Relaxed structures: Pm-3m CoAl(110) on Fm-3m CaS(100)

3 cells of CoAl(110) on 2 of CaS(100), with [1-10] along [011]; the film is strained by +0.9% and −4.9% in the plane and +1.3% along its normal. The learned potential PET-MAD placed the film on the substrate, for up to three pairs of terminations. DFT then relaxed up to 6 Å on each side of the interface, with the rest of the substrate held and the rest of the film rigid, and the same atoms of each slab alone.

The interface (18 Al, 14 Ca, 18 Co and 14 S atoms), relaxed in r2SCAN+rVV10:
64
Lattice="4.0193 0 0 0 8.0386 0 0 0 43.2" pbc="T T F"
S 2.013 2.008 6.721
S 2.013 6.027 6.721
Ca 0.003 4.017 6.803
Ca 0.003 8.036 6.803
S 0.001 -0.001 9.596
Ca 2.012 2.009 9.561
S 0.001 4.019 9.596
Ca 2.012 6.028 9.561
Ca 0 0 12.419
S 2.01 2.01 12.419
Ca 0 4.019 12.419
S 2.01 6.029 12.419
S 0 0 15.261
Ca 2.01 2.01 15.261
S 0 4.019 15.261
Ca 2.01 6.029 15.261
Ca 0 0 18.103
S 2.01 2.01 18.103
Ca 0 4.019 18.103
S 2.01 6.029 18.103
S 0.026 0.028 20.92
Ca 2.034 2.006 20.939
S 0.026 3.984 20.92
Ca 2.039 6.025 20.952
Ca 0.04 4.059 23.695
S 2.089 6.021 23.705
Ca 0.04 7.983 23.695
S 2.056 2.001 24.174
Co 2.425 6.017 26.057
Co 2.453 0.705 26.261
Co 2.453 3.29 26.26
Al 0.426 1.997 26.38
Al 0.416 4.676 26.465
Al 0.416 7.358 26.464
Al 2.409 1.997 28.331
Al 2.41 4.677 28.298
Al 2.41 7.356 28.298
Co 0.398 0.668 28.398
Co 0.398 3.326 28.397
Co 0.397 6.017 28.396
Co 2.411 6.016 30.348
Co 2.41 0.655 30.36
Al 0.401 1.997 30.403
Co 2.41 3.339 30.36
Al 0.401 4.675 30.395
Al 0.401 7.358 30.395
Co 0.4 0.657 32.389
Al 2.409 1.997 32.404
Co 0.4 3.337 32.389
Al 2.409 4.677 32.404
Co 0.4 6.016 32.389
Al 2.409 7.356 32.404
Co 2.409 0.657 34.377
Al 0.4 1.997 34.41
Co 2.409 3.337 34.377
Al 0.4 4.677 34.41
Co 2.409 6.016 34.377
Al 0.4 7.356 34.41
Co 0.399 0.657 36.328
Co 0.399 3.337 36.328
Co 0.399 6.016 36.328
Al 2.409 1.999 36.514
Al 2.409 4.678 36.514
Al 2.409 7.358 36.514

The strained slab of Pm-3m CoAl(110) alone (18 Al and 18 Co atoms), relaxed in r2SCAN+rVV10:
36
Lattice="4.0193 0 0 0 8.0386 0 0 0 24" pbc="T T F"
Al 0.404 1.996 6.818
Al 0.404 4.675 6.818
Al 0.404 7.355 6.818
Co 2.413 0.656 7.031
Co 2.413 3.336 7.031
Co 2.413 6.015 7.031
Co 0.404 0.656 8.975
Al 2.413 1.996 8.956
Co 0.404 3.336 8.975
Al 2.413 4.675 8.956
Co 0.404 6.015 8.975
Al 2.413 7.355 8.956
Co 2.413 0.656 10.99
Al 0.404 1.996 10.972
Co 2.413 3.336 10.99
Al 0.404 4.675 10.972
Co 2.413 6.015 10.99
Al 0.404 7.355 10.972
Co 0.404 0.656 12.995
Al 2.413 1.996 13.01
Co 0.404 3.336 12.995
Al 2.413 4.675 13.01
Co 0.404 6.015 12.995
Al 2.413 7.355 13.01
Co 2.413 0.656 14.983
Al 0.404 1.996 15.016
Co 2.413 3.335 14.983
Al 0.404 4.676 15.016
Co 2.413 6.015 14.983
Al 0.404 7.355 15.016
Co 0.403 0.656 16.935
Co 0.403 3.335 16.935
Co 0.403 6.015 16.935
Al 2.413 1.997 17.121
Al 2.413 4.677 17.121
Al 2.413 7.356 17.121
